Relaxed point defects in Cu3As (Pm-3m)

Each is one defect in a periodic cell, named by the atoms that it adds and removes. Nearby atoms may have rearranged, and its site needn't be the most stable one. Unless it was free, the lattice is the bulk crystal's, which may come from another functional.

One Cu vacancy (As16Cu47), relaxed in r2SCAN:
63
Lattice="-7.4122 -7.4122 0 0 7.4122 7.4122 -7.4122 0 -7.4122" pbc="T T T"
Cu -11.161 -5.559 -5.559
Cu -9.274 -3.707 -5.559
Cu -7.412 -1.845 -5.559
Cu -9.232 0.008 -5.559
Cu -5.593 0.008 -5.559
Cu -9.274 -5.559 -3.707
As -11.129 -3.712 -3.712
Cu -9.26 -1.854 -3.704
Cu -5.564 -1.854 -3.704
As -7.412 0.018 -3.724
As -3.717 0.005 -3.712
Cu -9.232 1.853 -3.715
Cu -5.593 1.853 -3.715
Cu -9.26 -3.704 -1.854
Cu -5.564 -3.704 -1.854
Cu -11.118 -1.853 -1.853
Cu -7.412 -1.853 -1.853
Cu -3.706 -1.853 -1.853
Cu -9.26 -0.002 -1.853
Cu -5.564 -0.002 -1.853
Cu -7.412 1.853 -1.861
Cu -3.706 1.853 -1.853
Cu -9.26 3.709 -1.853
Cu -5.564 3.709 -1.853
Cu -7.412 -5.559 -1.845
Cu -9.232 -5.559 0.008
Cu -5.593 -5.559 0.008
As -7.412 -3.724 0.018
As -3.717 -3.712 0.005
Cu -9.26 -1.853 -0.002
Cu -5.564 -1.853 -0.002
As -11.129 0.005 0.005
As -7.412 0.008 0.008
As -3.695 0.005 0.005
As 0 0.018 0.018
Cu -9.274 1.853 0.001
Cu -5.551 1.853 0.001
As -7.412 3.698 0.008
As -3.695 3.701 0.005
Cu -9.26 5.559 -0.002
Cu -5.564 5.559 -0.002
Cu -9.232 -3.715 1.853
Cu -5.593 -3.715 1.853
Cu -7.412 -1.861 1.853
Cu -3.706 -1.853 1.853
Cu -9.274 0.001 1.853
Cu -5.551 0.001 1.853
Cu -7.412 1.853 1.853
Cu -3.663 1.853 1.853
Cu -5.551 3.706 1.853
Cu -3.706 5.559 1.853
Cu -9.26 -1.853 3.709
Cu -5.564 -1.853 3.709
As -7.412 0.008 3.698
As -3.695 0.005 3.701
Cu -5.551 1.853 3.706
As -7.412 3.698 3.698
As -3.695 3.701 3.701
As 0 3.688 3.688
Cu -9.26 -0.002 5.559
Cu -5.564 -0.002 5.559
Cu -3.706 1.853 5.559
Cu 0 5.559 5.559
